Relaxed point defects in MgHgSeS (R3m)

Each is one defect in a periodic cell, named by the atoms that it adds and removes. Nearby atoms may have rearranged, and its site needn't be the most stable one. Unless it was free, the lattice is the bulk crystal's, which may come from another functional.

One interstitial He atom (HeHg16Mg16S16Se16), relaxed in r2SCAN with the lattice free:
65
Lattice="-8.3846 -4.8409 -6.8498 0 -9.6817 6.8498 -8.3846 4.8408 6.8498" pbc="T T T"
Se -8.385 -7.248 -2.633
Se -10.468 -3.639 -2.633
Se -6.276 -3.625 -2.615
He -10.468 -6.045 -0.904
Mg -8.355 -7.265 -0.021
Mg -10.468 -3.605 -0.021
Mg -6.268 -3.62 -0.024
S -2.083 -1.204 0.545
S -8.368 -12.099 0.61
S -10.468 -8.485 0.624
S -6.267 -8.47 0.604
S -12.581 -4.825 0.624
S -8.354 -4.825 0.624
S -4.175 -4.836 0.61
S -14.661 -1.2 0.61
S -10.468 -1.194 0.604
S -6.275 -1.2 0.61
Hg -2.083 -1.204 3.073
Hg -8.376 -12.099 3.175
Hg -10.468 -8.47 3.185
Hg -6.279 -8.464 3.168
Hg -12.568 -4.832 3.185
Hg -8.367 -4.832 3.185
Hg -4.179 -4.83 3.175
Hg -14.665 -1.206 3.175
Hg -10.468 -1.208 3.168
Hg -6.271 -1.206 3.175
Se -12.569 -9.678 4.232
Se -8.367 -9.678 4.232
Se -4.18 -9.675 4.217
Se -14.665 -6.048 4.232
Se -10.468 -6.045 4.232
Se -6.271 -6.048 4.232
Se -2.083 -6.044 4.235
Se -12.564 -2.409 4.232
Se -8.372 -2.409 4.232
Se -4.166 -2.407 4.217
Se -10.468 1.215 4.217
Se -6.275 1.216 4.235
Mg -12.568 -9.672 6.819
Mg -8.367 -9.672 6.819
Mg -4.192 -9.668 6.802
Mg -14.659 -6.05 6.819
Mg -6.277 -6.05 6.819
Mg -2.083 -6.053 6.826
Mg -10.468 -6.045 6.819
Mg -12.559 -2.413 6.819
Mg -8.377 -2.413 6.819
Mg -4.196 -2.424 6.829
Mg -10.468 1.202 6.802
Mg -6.283 1.22 6.826
S -12.563 -7.255 7.457
S -8.372 -7.255 7.457
S -4.182 -7.258 7.46
S -10.468 -3.625 7.457
S -6.284 -3.629 7.454
S -8.375 0.005 7.46
Hg -12.57 -7.259 10.021
Hg -8.365 -7.259 10.021
Hg -4.175 -7.258 10.025
Hg -10.468 -3.617 10.021
Hg -6.272 -3.623 10.018
Hg -8.372 0.011 10.025
Se -8.371 -4.834 11.067
Mg -8.359 -4.827 13.651
